Relaxed structures from a DFT study of the aqueous cleavage of the Si-N bond of Si(NH2)(OH)2-NH2 (a cluster model of silicon nitride) by HF2⁻; 3 further explicit waters

They can include metastable forms and fragments. Learned potentials proposed many of the starting structures.

The reactants' complex (2 F, 13 H, 2 N, 5 O and 1 Si atoms, charge -1, singlet), relaxed in B3LYP-D4 in a continuum of water:
23
pbc="F F F"
N -3.345 -0.051 -0.881
Si -1.743 -0.12 -0.364
O -0.885 -0.985 -1.414
O -1.688 -0.488 1.203
N -0.979 1.568 -0.437
F 0.384 -0.266 2.545
F 1.441 -1.749 -1.111
O 1.615 -2.383 1.485
O 1.422 1.555 0.971
O 3.087 0.216 -0.795
H -4.08 0.354 -0.306
H -3.592 -0.061 -1.868
H 0.089 -1.285 -1.273
H -0.836 -0.393 1.768
H -1.564 2.276 0.023
H -0.839 1.891 -1.402
H 1.56 -2.184 0.521
H 3.161 0.694 -1.634
H 1.175 -1.61 1.915
H 1.12 0.864 1.618
H 2.06 1.099 0.372
H 2.471 -0.549 -0.981
H -0.036 1.605 0.044

The products' complex (2 F, 13 H, 2 N, 5 O and 1 Si atoms, charge -1, singlet), relaxed in B3LYP-D4 in a continuum of water:
23
pbc="F F F"
N -1.719 0.146 1.102
Si -0.417 1.298 0.186
O 0.731 0.157 0.536
O -0.828 2.466 1.317
N 3.279 0.333 -0.38
F -1.943 -2.348 -0.097
F 0.694 2.336 -0.595
O 0.386 -2.551 1.096
O -1.304 1.194 -1.239
O -0.923 -1.556 -2.356
H -1.419 -0.033 2.064
H -1.839 -0.788 0.648
H 1.667 0.291 0.178
H -0.357 3.303 1.195
H 3.848 -0.454 -0.061
H 3.763 1.184 -0.084
H -2.646 0.575 1.17
H -0.507 -2.602 0.663
H 0.612 -1.604 0.964
H 3.312 0.322 -1.403
H -2.194 0.819 -1.185
H -1.324 -1.892 -1.504
H -0.874 -0.595 -2.214

An intermediate (2 F, 13 H, 2 N, 5 O and 1 Si atoms, charge -1, singlet), relaxed in B3LYP-D4 in a continuum of water:
23
pbc="F F F"
N -1.621 1.342 0.152
Si -1.231 -0.017 -0.855
O 0.349 -0.511 -0.953
O -2.3 -0.74 -1.927
N -0.838 1.23 -2.353
F -1.664 -1.114 0.412
F 1.752 -0.838 1.245
O 0.828 1.635 1.742
O -0.164 -2.086 2.55
O 4.225 -1.469 0.73
H -2.239 1.177 0.944
H -1.813 2.256 -0.253
H 0.828 -0.728 -0.111
H -2.778 -1.492 -1.547
H -1.662 1.738 -2.689
H -0.462 0.72 -3.158
H 1.226 0.742 1.606
H 3.283 -1.208 0.922
H 0.003 1.604 1.203
H 0.633 -1.662 2.142
H -0.861 -1.841 1.914
H 4.638 -0.666 0.382
H -0.134 1.929 -2.099

An intermediate (2 F, 13 H, 2 N, 5 O and 1 Si atoms, charge -1, singlet), relaxed in B3LYP-D4 in a continuum of water:
23
pbc="F F F"
N 1.218 -0.03 -0.361
Si 0.326 -0.412 1.373
O -0.817 0.756 1.099
O 1.791 0.047 2.064
N 0.025 -2.038 0.803
F -0.972 2.198 -1.053
F -0.364 -0.778 2.9
O -2.243 -1.912 -0.846
O 1.482 2.955 -0.827
O -1.053 0.023 -2.527
H 2.057 -0.603 -0.49
H 1.518 0.954 -0.429
H -0.839 1.288 0.258
H 1.793 -0.024 3.029
H -0.177 -2.735 1.518
H 0.648 -2.446 0.107
H 0.607 -0.199 -1.172
H -2.972 -1.531 -0.334
H 1.55 3.462 -0.004
H 0.508 2.745 -0.923
H -1.479 -1.964 -0.205
H -1.533 -0.627 -1.968
H -1.076 0.871 -2.011

An intermediate (2 F, 13 H, 2 N, 5 O and 1 Si atoms, charge -1, singlet), relaxed in B3LYP-D4 in a continuum of water:
23
pbc="F F F"
N 0.494 -3.08 -0.602
Si 0.22 -1.151 -0.773
O 0.797 -0.927 0.726
O -1.366 -1.442 -1.099
N 0.033 0.743 -1.191
F -2.715 0.645 -0.661
F 1.306 -1.228 -2.016
O -2.153 1.366 1.832
O 0.547 1.234 1.958
O 2.015 2.502 0.25
H 1.47 -3.319 -0.403
H -0.066 -3.468 0.163
H 0.045 0.893 -2.205
H -1.981 -0.646 -0.978
H -0.889 1.082 -0.869
H 0.892 1.137 2.857
H 0.23 -3.593 -1.45
H -2.369 1.095 0.904
H -1.158 1.326 1.895
H 1.474 2.072 0.999
H 0.767 1.349 -0.792
H 0.703 -0.008 1.249
H 1.704 3.418 0.206

An intermediate (2 F, 13 H, 2 N, 5 O and 1 Si atoms, charge -1, singlet), relaxed in B3LYP-D4 in a continuum of water:
23
pbc="F F F"
N 1.22 1.764 1.317
Si 0.042 0.215 0.992
O 0.657 -0.115 -0.444
O -1.256 1.218 1.216
N -1.145 -1.374 0.999
F -3.187 0.194 -0.114
F 0.726 -0.427 2.356
O 2.298 1.357 -1.868
O -1.526 0.056 -2.18
O 0.956 -2.611 -1.228
H 2.21 1.502 1.305
H 1.044 2.22 2.217
H -1.444 -1.652 1.938
H -2.095 0.89 0.768
H -2.002 -1.152 0.465
H -0.696 -2.188 0.567
H 1.097 2.478 0.593
H 1.685 0.796 -1.299
H 3.191 1.106 -1.59
H -0.694 -0.005 -1.653
H -2.226 0.118 -1.48
H 0.3 -2.741 -1.928
H 0.844 -1.651 -0.949
